Relaxed structures from a DFT study of Au on Cu's site at the top of the slip by 1/2[1-10] on (110) in Cu (Fm-3m)

They can include metastable forms and reference structures, such as a clean host or a free molecule. Learned potentials proposed many of the starting structures, and made any amorphous part.

A guest at one site (AuCu135), relaxed in r2SCAN with the slip held:
136
Lattice="5.0568 -7.1514 0 5.0568 7.1514 0 0 -1.7878 21.5596" pbc="T T T"
Cu 3.793 -5.363 0.707
Cu 6.321 -5.363 0.707
Cu 1.264 -1.79 0.706
Cu 3.793 -1.786 0.709
Cu 6.321 -1.786 0.709
Cu 8.849 -1.79 0.706
Cu 3.792 1.787 0.708
Cu 6.321 1.787 0.708
Cu 5.057 -7.152 1.963
Cu 2.529 -3.576 1.967
Cu 5.057 -3.573 1.968
Cu 7.585 -3.576 1.967
Cu 2.528 0 1.967
Cu 5.057 0.001 1.971
Cu 7.586 0 1.967
Cu 5.057 3.573 1.966
Cu 3.793 -5.363 3.223
Cu 6.321 -5.363 3.223
Cu 1.264 -1.789 3.222
Cu 3.793 -1.787 3.231
Cu 6.321 -1.787 3.231
Cu 8.85 -1.789 3.222
Cu 3.792 1.787 3.23
Cu 6.321 1.787 3.23
Cu 5.057 -7.152 4.473
Cu 2.529 -3.576 4.482
Cu 5.057 -3.574 4.483
Cu 7.585 -3.576 4.482
Cu 2.53 0 4.483
Cu 5.057 0 4.492
Cu 7.583 0 4.483
Cu 5.057 3.574 4.481
Cu 3.789 -5.365 5.736
Cu 6.325 -5.365 5.736
Cu 1.268 -1.787 5.736
Cu 8.846 -1.787 5.736
Cu 3.795 -1.788 5.754
Cu 6.318 -1.788 5.754
Cu 3.795 1.788 5.753
Cu 6.319 1.788 5.753
Cu 5.057 -7.151 6.96
Cu 2.529 -3.576 6.99
Cu 5.057 -3.582 6.987
Cu 7.585 -3.576 6.99
Cu 2.543 0 6.992
Cu 5.057 0.001 7.01
Cu 7.57 0 6.992
Cu 5.057 3.582 6.986
Cu 3.757 -5.344 8.259
Cu 6.357 -5.344 8.259
Cu 1.301 -1.809 8.257
Cu 3.807 -1.809 8.308
Cu 6.306 -1.809 8.308
Cu 8.812 -1.809 8.257
Cu 3.807 1.81 8.308
Cu 6.307 1.81 8.308
Cu 2.529 -3.576 9.482
Cu 5.057 -3.613 9.461
Cu 7.585 -3.576 9.482
Cu 2.617 0 9.466
Cu 5.057 0 9.475
Cu 7.496 0 9.466
Cu 5.057 3.614 9.46
Au 5.057 -7.153 9.571
Cu 2.506 -1.788 10.984
Cu 5.057 -1.807 10.955
Cu 7.608 -1.788 10.984
Cu 2.505 1.788 10.984
Cu 5.057 1.808 10.954
Cu 7.609 1.788 10.984
Cu 5.057 -5.263 11.118
Cu 5.057 5.262 11.119
Cu 3.792 0.001 12.115
Cu 6.321 0.001 12.115
Cu 3.777 -3.537 12.182
Cu 6.336 -3.537 12.182
Cu 1.258 0 12.183
Cu 8.856 0 12.183
Cu 3.776 3.537 12.182
Cu 6.338 3.537 12.182
Cu 5.057 -1.767 13.447
Cu 5.057 1.767 13.447
Cu 5.057 -5.351 13.513
Cu 2.52 -1.777 13.46
Cu 7.593 -1.777 13.46
Cu 2.519 1.777 13.46
Cu 7.594 1.777 13.46
Cu 5.057 5.35 13.513
Cu 3.79 -3.563 14.713
Cu 6.323 -3.563 14.713
Cu 1.26 0 14.722
Cu 3.789 0 14.695
Cu 6.325 0 14.695
Cu 8.853 0 14.722
Cu 3.79 3.562 14.712
Cu 6.324 3.562 14.712
Cu 5.057 -5.356 15.991
Cu 2.525 -1.786 15.972
Cu 5.057 -1.78 15.966
Cu 7.588 -1.786 15.972
Cu 2.525 1.786 15.972
Cu 5.057 1.781 15.966
Cu 7.589 1.786 15.972
Cu 5.057 5.356 15.99
Cu 3.792 -3.57 17.23
Cu 6.321 -3.57 17.23
Cu 1.263 0 17.235
Cu 3.791 0 17.224
Cu 6.322 0 17.224
Cu 8.85 0 17.235
Cu 3.792 3.57 17.23
Cu 6.322 3.57 17.23
Cu 5.057 -5.36 18.496
Cu 2.527 -1.788 18.49
Cu 5.057 -1.785 18.487
Cu 7.586 -1.788 18.49
Cu 2.527 1.788 18.489
Cu 5.057 1.785 18.487
Cu 7.587 1.788 18.489
Cu 5.057 5.361 18.495
Cu 3.793 -3.574 19.75
Cu 6.321 -3.574 19.75
Cu 3.791 0 19.747
Cu 6.322 0 19.747
Cu 3.793 3.574 19.748
Cu 6.321 3.574 19.748
Cu 1.263 0 19.751
Cu 8.85 0 19.751
Cu 5.057 -5.361 21.011
Cu 2.528 -1.788 21.009
Cu 5.057 -1.786 21.008
Cu 7.586 -1.788 21.009
Cu 2.528 1.788 21.008
Cu 5.057 1.786 21.006
Cu 7.586 1.788 21.008
Cu 5.057 5.362 21.009

A guest at one site (AuCu135), relaxed in r2SCAN with the slip held:
136
Lattice="5.0568 -7.1514 0 5.0568 7.1514 0 0 -1.7878 21.5596" pbc="T T T"
Cu 3.793 -5.364 0.708
Cu 6.321 -5.364 0.704
Cu 1.264 -1.79 0.707
Cu 3.793 -1.788 0.706
Cu 6.321 -1.786 0.708
Cu 8.849 -1.788 0.706
Cu 3.792 1.788 0.708
Cu 6.321 1.788 0.708
Cu 5.057 -7.152 1.966
Cu 2.529 -3.577 1.97
Cu 5.057 -3.575 1.966
Cu 7.585 -3.575 1.966
Cu 2.528 0 1.966
Cu 5.057 0.001 1.97
Cu 7.585 0.001 1.97
Cu 5.056 3.575 1.97
Cu 3.793 -5.364 3.233
Cu 6.321 -5.364 3.225
Cu 1.264 -1.788 3.231
Cu 3.793 -1.788 3.226
Cu 6.321 -1.788 3.231
Cu 8.849 -1.788 3.226
Cu 3.793 1.788 3.233
Cu 6.321 1.788 3.234
Cu 5.054 -7.149 4.485
Cu 2.527 -3.578 4.49
Cu 5.054 -3.578 4.484
Cu 7.588 -3.578 4.484
Cu 2.531 0.002 4.485
Cu 5.058 0.003 4.49
Cu 7.584 0.003 4.49
Cu 5.058 3.573 4.49
Cu 6.321 -5.364 5.731
Cu 3.793 -1.788 5.741
Cu 8.849 -1.788 5.741
Cu 3.785 -5.363 5.764
Cu 1.264 -1.784 5.751
Cu 6.321 -1.792 5.751
Cu 3.8 1.788 5.764
Cu 6.321 1.788 5.763
Cu 5.03 -7.176 6.994
Cu 2.519 -3.566 7.003
Cu 5.03 -3.551 6.994
Cu 7.612 -3.551 6.994
Cu 2.555 -0.025 6.994
Cu 5.067 -0.009 7.003
Cu 7.575 -0.009 7.003
Cu 5.066 3.586 7.003
Cu 3.728 -5.364 8.335
Cu 1.264 -1.76 8.312
Cu 3.793 -1.788 8.29
Cu 6.321 -1.815 8.312
Cu 8.849 -1.788 8.29
Cu 3.857 1.788 8.335
Cu 6.321 1.788 8.314
Au 6.321 -5.364 8.392
Cu 4.977 -7.214 9.544
Cu 2.498 -3.552 9.471
Cu 4.978 -3.513 9.542
Cu 7.664 -3.513 9.542
Cu 2.608 -0.063 9.544
Cu 5.088 -0.023 9.471
Cu 7.554 -0.023 9.471
Cu 5.087 3.599 9.471
Cu 5.065 -5.363 10.988
Cu 2.526 -1.825 11.026
Cu 5.06 -1.751 11.026
Cu 7.582 -1.751 11.026
Cu 2.52 1.788 10.988
Cu 5.042 1.788 10.953
Cu 7.6 1.788 10.953
Cu 5.059 5.326 11.026
Cu 3.804 -3.585 12.149
Cu 6.321 -3.566 12.141
Cu 1.264 -0.01 12.14
Cu 3.782 0.009 12.148
Cu 8.86 0.009 12.148
Cu 3.781 3.566 12.149
Cu 6.321 0.032 12.155
Cu 6.321 3.544 12.155
Cu 5.05 1.788 13.447
Cu 7.592 1.788 13.447
Cu 5.064 -5.364 13.451
Cu 2.528 -1.794 13.464
Cu 5.057 -1.781 13.464
Cu 7.585 -1.781 13.464
Cu 2.521 1.788 13.451
Cu 5.057 5.357 13.464
Cu 3.795 -3.578 14.698
Cu 6.321 -3.574 14.697
Cu 1.264 -0.002 14.697
Cu 3.791 0.002 14.698
Cu 6.321 0.006 14.7
Cu 8.851 0.002 14.698
Cu 3.79 3.573 14.698
Cu 6.321 3.57 14.7
Cu 5.057 -5.364 15.962
Cu 2.529 -1.789 15.966
Cu 5.057 -1.786 15.966
Cu 7.585 -1.786 15.966
Cu 2.528 1.788 15.962
Cu 5.056 1.788 15.963
Cu 7.586 1.788 15.963
Cu 5.057 5.362 15.966
Cu 3.793 -3.576 17.222
Cu 6.321 -3.575 17.221
Cu 1.264 0 17.22
Cu 3.792 0 17.222
Cu 6.321 0.001 17.222
Cu 8.85 0 17.222
Cu 3.792 3.576 17.222
Cu 6.321 3.574 17.222
Cu 5.057 -5.363 18.482
Cu 2.528 -1.788 18.484
Cu 5.057 -1.788 18.484
Cu 7.585 -1.788 18.484
Cu 2.528 1.788 18.482
Cu 5.056 1.788 18.484
Cu 7.586 1.788 18.484
Cu 5.057 5.363 18.484
Cu 3.793 -3.576 19.744
Cu 6.321 -3.575 19.745
Cu 1.264 0 19.744
Cu 3.792 0 19.745
Cu 6.321 0 19.745
Cu 8.85 0 19.745
Cu 3.793 3.576 19.744
Cu 6.321 3.575 19.744
Cu 5.057 -5.363 21.005
Cu 2.528 -1.789 21.005
Cu 5.057 -1.787 21.007
Cu 7.585 -1.787 21.007
Cu 2.528 1.789 21.005
Cu 5.057 1.787 21.006
Cu 7.585 1.787 21.006
Cu 5.057 5.363 21.005

A guest at one site (AuCu135), relaxed in r2SCAN with the slip held:
136
Lattice="5.0568 -7.1514 0 5.0568 7.1514 0 0 -1.7878 21.5596" pbc="T T T"
Cu 3.793 -5.362 0.698
Cu 6.32 -5.362 0.698
Cu 1.264 -1.79 0.698
Cu 3.792 -1.786 0.706
Cu 6.321 -1.786 0.706
Cu 8.85 -1.79 0.698
Cu 3.792 1.786 0.706
Cu 6.322 1.786 0.706
Cu 5.057 -7.152 1.948
Cu 2.529 -3.576 1.961
Cu 5.057 -3.572 1.965
Cu 7.585 -3.576 1.961
Cu 2.528 0 1.966
Cu 5.057 0 1.972
Cu 7.586 0 1.966
Cu 5.057 3.572 1.964
Cu 3.79 -5.361 3.217
Cu 6.324 -5.361 3.217
Cu 1.267 -1.79 3.218
Cu 3.793 -1.785 3.233
Cu 6.32 -1.785 3.233
Cu 8.846 -1.79 3.218
Cu 3.793 1.785 3.232
Cu 6.321 1.785 3.232
Cu 5.057 -7.151 4.432
Cu 2.529 -3.576 4.48
Cu 5.057 -3.574 4.484
Cu 7.585 -3.576 4.48
Cu 2.536 0 4.493
Cu 5.057 0 4.5
Cu 7.578 0 4.493
Cu 5.057 3.574 4.484
Cu 3.761 -5.323 5.734
Cu 6.352 -5.323 5.734
Cu 1.296 -1.828 5.735
Cu 8.818 -1.828 5.735
Cu 3.802 -1.802 5.763
Cu 6.311 -1.802 5.763
Cu 3.802 1.803 5.764
Cu 6.312 1.803 5.764
Au 5.057 -7.152 7.029
Cu 2.529 -3.576 7.029
Cu 5.057 -3.588 7.024
Cu 7.585 -3.576 7.029
Cu 2.592 0 7.015
Cu 5.057 0 7.011
Cu 7.522 0 7.015
Cu 5.057 3.589 7.024
Cu 3.799 -1.799 8.327
Cu 6.315 -1.799 8.327
Cu 3.799 1.799 8.327
Cu 6.315 1.799 8.327
Cu 3.769 -5.336 8.391
Cu 6.345 -5.336 8.391
Cu 1.288 -1.815 8.392
Cu 8.826 -1.815 8.392
Cu 2.529 -3.576 9.515
Cu 5.057 -3.558 9.502
Cu 7.585 -3.576 9.515
Cu 2.559 0 9.489
Cu 5.057 0 9.472
Cu 7.555 0 9.489
Cu 5.057 3.558 9.502
Cu 5.057 -7.151 9.6
Cu 5.057 -5.326 11.01
Cu 2.517 -1.78 10.988
Cu 5.057 -1.771 10.989
Cu 7.596 -1.78 10.988
Cu 2.517 1.78 10.987
Cu 5.057 1.771 10.988
Cu 7.597 1.78 10.987
Cu 5.057 5.326 11.01
Cu 3.788 -3.56 12.146
Cu 6.325 -3.56 12.146
Cu 1.253 0 12.138
Cu 3.787 0 12.147
Cu 6.327 0 12.147
Cu 8.86 0 12.138
Cu 3.788 3.56 12.146
Cu 6.325 3.56 12.146
Cu 2.524 -1.786 13.45
Cu 7.59 -1.786 13.45
Cu 2.524 1.786 13.45
Cu 7.59 1.786 13.45
Cu 5.057 -5.357 13.457
Cu 5.057 -1.783 13.452
Cu 5.057 1.783 13.452
Cu 5.057 5.357 13.457
Cu 3.792 -3.572 14.694
Cu 6.322 -3.572 14.694
Cu 1.262 0 14.692
Cu 3.791 0 14.695
Cu 6.323 0 14.695
Cu 8.851 0 14.692
Cu 3.792 3.572 14.693
Cu 6.322 3.572 14.693
Cu 5.057 -5.362 15.961
Cu 2.527 -1.788 15.96
Cu 5.057 -1.787 15.961
Cu 7.586 -1.788 15.96
Cu 2.527 1.788 15.959
Cu 5.057 1.786 15.96
Cu 7.586 1.788 15.959
Cu 5.057 5.362 15.96
Cu 3.792 -3.575 17.217
Cu 6.321 -3.575 17.217
Cu 1.264 0.001 17.215
Cu 3.792 0 17.217
Cu 6.322 0 17.217
Cu 8.85 0.001 17.215
Cu 3.793 3.575 17.216
Cu 6.321 3.575 17.216
Cu 5.057 -5.362 18.48
Cu 2.528 -1.788 18.48
Cu 5.057 -1.788 18.481
Cu 7.586 -1.788 18.48
Cu 2.528 1.788 18.479
Cu 5.057 1.786 18.479
Cu 7.585 1.788 18.479
Cu 5.057 5.363 18.477
Cu 3.792 -3.575 19.742
Cu 6.321 -3.575 19.742
Cu 1.264 0.001 19.738
Cu 3.792 -0.001 19.741
Cu 6.322 -0.001 19.741
Cu 8.85 0.001 19.738
Cu 3.793 3.574 19.738
Cu 6.321 3.574 19.738
Cu 5.057 -5.36 21.002
Cu 2.527 -1.788 21.003
Cu 5.057 -1.788 21.005
Cu 7.587 -1.788 21.003
Cu 2.528 1.788 21.001
Cu 5.057 1.785 21.001
Cu 7.585 1.788 21.001
Cu 5.057 5.363 20.995

A guest at one site (AuCu135), relaxed in r2SCAN with the slip held:
136
Lattice="5.0568 -7.1514 0 5.0568 7.1514 0 0 -1.7878 21.5596" pbc="T T T"
Au 6.321 -5.364 0.715
Cu 1.264 -1.787 0.715
Cu 3.793 -1.788 0.715
Cu 6.321 -1.788 0.715
Cu 8.849 -1.788 0.715
Cu 3.855 1.788 0.715
Cu 6.321 1.788 0.715
Cu 8.787 1.788 0.715
Cu 5.027 -7.193 2.019
Cu 2.52 -3.568 1.988
Cu 5.026 -3.533 2.019
Cu 7.615 -3.533 2.019
Cu 2.559 -0.042 2.019
Cu 5.065 -0.008 1.988
Cu 7.577 -0.008 1.988
Cu 5.065 3.583 1.988
Cu 3.787 -5.363 3.258
Cu 6.321 -5.364 3.32
Cu 1.264 -1.793 3.266
Cu 3.793 -1.788 3.27
Cu 6.321 -1.782 3.266
Cu 8.849 -1.788 3.27
Cu 3.798 1.788 3.258
Cu 6.321 1.788 3.251
Cu 5.054 -7.155 4.532
Cu 2.528 -3.578 4.518
Cu 5.054 -3.572 4.531
Cu 7.588 -3.572 4.531
Cu 2.531 -0.004 4.532
Cu 5.057 0.003 4.518
Cu 7.585 0.003 4.518
Cu 5.057 3.573 4.518
Cu 3.793 -5.364 5.788
Cu 6.321 -5.363 5.804
Cu 1.264 -1.791 5.79
Cu 3.793 -1.788 5.793
Cu 6.321 -1.785 5.791
Cu 8.849 -1.788 5.793
Cu 3.792 1.788 5.788
Cu 6.321 1.788 5.784
Cu 5.057 -7.153 7.036
Cu 2.528 -3.577 7.03
Cu 5.057 -3.574 7.036
Cu 7.585 -3.574 7.036
Cu 2.528 -0.001 7.036
Cu 5.057 0.001 7.03
Cu 7.585 0.001 7.03
Cu 5.057 3.574 7.03
Cu 3.793 -5.363 8.339
Cu 6.321 -5.363 8.345
Cu 1.264 -1.789 8.34
Cu 3.793 -1.788 8.341
Cu 6.321 -1.786 8.34
Cu 8.849 -1.788 8.341
Cu 3.792 1.788 8.339
Cu 6.321 1.788 8.337
Cu 5.056 -7.152 9.493
Cu 2.528 -3.577 9.49
Cu 5.057 -3.575 9.493
Cu 7.585 -3.575 9.493
Cu 2.529 -0.001 9.493
Cu 5.057 0.001 9.491
Cu 7.585 0.001 9.491
Cu 5.057 3.575 9.49
Cu 5.057 -5.363 10.975
Cu 2.528 -1.789 10.975
Cu 5.057 -1.787 10.976
Cu 7.585 -1.787 10.976
Cu 2.528 1.788 10.975
Cu 5.057 1.788 10.975
Cu 7.585 1.788 10.975
Cu 5.057 5.363 10.975
Cu 3.793 -3.576 12.127
Cu 6.321 -3.575 12.127
Cu 1.264 -0.001 12.126
Cu 3.793 0 12.127
Cu 6.321 0 12.127
Cu 8.849 0 12.127
Cu 3.793 3.576 12.127
Cu 6.321 3.575 12.126
Cu 5.057 -5.363 13.433
Cu 2.528 -1.789 13.433
Cu 5.057 -1.787 13.435
Cu 7.585 -1.787 13.435
Cu 2.528 1.788 13.433
Cu 5.057 1.787 13.435
Cu 7.585 1.787 13.435
Cu 5.057 5.363 13.433
Cu 3.793 -3.576 14.676
Cu 6.321 -3.574 14.676
Cu 1.264 0 14.672
Cu 3.792 0 14.677
Cu 6.321 0 14.679
Cu 8.85 0 14.677
Cu 3.793 3.576 14.676
Cu 6.321 3.574 14.676
Cu 5.057 -5.362 15.939
Cu 2.528 -1.789 15.939
Cu 5.057 -1.787 15.945
Cu 7.585 -1.787 15.945
Cu 2.528 1.789 15.939
Cu 5.056 1.787 15.945
Cu 7.585 1.787 15.945
Cu 5.057 5.362 15.939
Cu 3.793 -3.576 17.197
Cu 6.321 -3.573 17.2
Cu 1.264 0 17.187
Cu 3.792 0 17.202
Cu 6.321 0 17.206
Cu 8.85 0 17.202
Cu 3.793 3.576 17.197
Cu 6.321 3.573 17.2
Cu 5.054 -5.36 18.455
Cu 2.531 -1.791 18.455
Cu 5.057 -1.785 18.468
Cu 7.585 -1.785 18.468
Cu 2.531 1.791 18.455
Cu 5.057 1.785 18.468
Cu 7.585 1.785 18.468
Cu 5.054 5.36 18.455
Cu 3.793 -3.576 19.72
Cu 6.321 -3.57 19.724
Cu 1.264 0 19.671
Cu 3.798 0 19.733
Cu 6.321 0 19.74
Cu 8.844 0 19.733
Cu 3.792 3.576 19.72
Cu 6.321 3.57 19.724
Cu 5.027 -5.321 20.97
Cu 2.559 -1.83 20.97
Cu 5.065 -1.796 21.001
Cu 7.577 -1.796 21.001
Cu 2.559 1.83 20.97
Cu 5.065 1.796 21.001
Cu 7.577 1.796 21.001
Cu 5.026 5.321 20.97

A guest at one site (AuCu135), relaxed in r2SCAN with the slip held:
136
Lattice="5.0568 -7.1514 0 5.0568 7.1514 0 0 -1.7878 21.5596" pbc="T T T"
Cu 1.256 -1.78 0.724
Cu 8.858 -1.78 0.724
Cu 3.801 1.78 0.724
Cu 6.313 1.78 0.724
Cu 3.762 -1.746 0.754
Cu 6.351 -1.746 0.754
Cu 1.294 1.746 0.755
Cu 8.819 1.746 0.755
Cu 5.057 -7.157 2
Cu 2.523 -3.576 1.992
Cu 7.591 -3.576 1.992
Cu 2.528 0 2.004
Cu 5.057 0.005 2
Cu 7.585 0 2.004
Cu 5.057 3.576 1.985
Cu 5.057 -3.576 2.054
Cu 3.79 -5.367 3.271
Cu 6.324 -5.367 3.271
Cu 1.264 -1.79 3.258
Cu 3.79 -1.784 3.271
Cu 6.324 -1.784 3.271
Cu 8.85 -1.79 3.258
Cu 3.793 1.79 3.258
Cu 6.321 1.79 3.258
Cu 5.057 -7.154 4.52
Cu 2.529 -3.576 4.519
Cu 5.057 -3.575 4.534
Cu 7.585 -3.576 4.519
Cu 2.528 0 4.523
Cu 5.057 0.003 4.521
Cu 7.585 0 4.523
Cu 5.057 3.576 4.514
Cu 3.793 -5.365 5.791
Cu 6.321 -5.365 5.791
Cu 1.264 -1.789 5.785
Cu 3.793 -1.787 5.791
Cu 6.321 -1.787 5.791
Cu 8.849 -1.789 5.785
Cu 3.792 1.789 5.785
Cu 6.321 1.789 5.785
Cu 5.057 -7.153 7.029
Cu 2.529 -3.576 7.028
Cu 5.057 -3.576 7.034
Cu 7.585 -3.576 7.028
Cu 2.528 0 7.03
Cu 5.057 0.002 7.03
Cu 7.585 0 7.03
Cu 5.057 3.576 7.027
Cu 3.793 -5.364 8.338
Cu 6.321 -5.364 8.338
Cu 1.264 -1.788 8.336
Cu 3.793 -1.787 8.338
Cu 6.321 -1.787 8.338
Cu 8.849 -1.788 8.336
Cu 3.792 1.788 8.336
Cu 6.321 1.788 8.336
Cu 5.057 -7.153 9.488
Cu 2.528 -3.576 9.488
Cu 5.057 -3.575 9.489
Cu 7.586 -3.576 9.488
Cu 2.529 0 9.488
Cu 5.057 0.001 9.489
Cu 7.585 0 9.488
Cu 5.057 3.575 9.487
Cu 5.057 -5.364 10.971
Cu 2.528 -1.788 10.972
Cu 5.057 -1.787 10.973
Cu 7.585 -1.788 10.972
Cu 2.529 1.788 10.973
Cu 5.057 1.788 10.973
Cu 7.585 1.788 10.973
Cu 5.057 5.362 10.972
Cu 3.793 -3.575 12.122
Cu 6.321 -3.575 12.122
Cu 1.264 -0.001 12.122
Cu 3.792 0.001 12.124
Cu 6.321 0.001 12.124
Cu 8.849 -0.001 12.122
Cu 3.792 3.575 12.124
Cu 6.321 3.575 12.124
Cu 5.057 -5.364 13.426
Cu 2.528 -1.788 13.43
Cu 5.057 -1.786 13.431
Cu 7.585 -1.788 13.43
Cu 2.528 1.788 13.432
Cu 5.057 1.788 13.433
Cu 7.586 1.788 13.432
Cu 5.057 5.362 13.43
Cu 3.793 -3.574 14.669
Cu 6.321 -3.574 14.669
Cu 1.264 -0.001 14.67
Cu 3.792 0.001 14.675
Cu 6.321 0.001 14.675
Cu 8.85 -0.001 14.67
Cu 3.792 3.575 14.675
Cu 6.321 3.575 14.675
Cu 5.057 -5.364 15.926
Cu 2.528 -1.788 15.937
Cu 5.057 -1.785 15.94
Cu 7.585 -1.788 15.937
Cu 2.528 1.788 15.942
Cu 5.057 1.788 15.946
Cu 7.586 1.788 15.942
Cu 5.057 5.36 15.939
Cu 3.79 -3.572 17.189
Cu 6.324 -3.572 17.189
Cu 1.267 -0.003 17.19
Cu 3.793 0.003 17.202
Cu 6.321 0.003 17.202
Cu 8.847 -0.003 17.19
Cu 3.793 3.573 17.202
Cu 6.321 3.573 17.202
Cu 5.057 -5.363 18.407
Cu 2.528 -1.788 18.456
Cu 5.057 -1.782 18.46
Cu 7.585 -1.788 18.456
Cu 2.534 1.788 18.468
Cu 5.057 1.788 18.475
Cu 7.58 1.788 18.468
Cu 5.057 5.358 18.46
Cu 3.762 -3.533 19.705
Cu 6.351 -3.533 19.705
Cu 1.295 -0.042 19.706
Cu 3.801 -0.008 19.737
Cu 6.313 -0.008 19.737
Cu 8.819 -0.042 19.706
Cu 3.801 3.584 19.737
Cu 6.313 3.584 19.737
Au 5.057 -5.364 21.01
Cu 2.528 -1.788 21.01
Cu 5.057 -1.788 21.01
Cu 7.585 -1.788 21.01
Cu 2.591 1.788 21.01
Cu 5.057 1.788 21.01
Cu 7.522 1.788 21.01
Cu 5.057 5.364 21.01
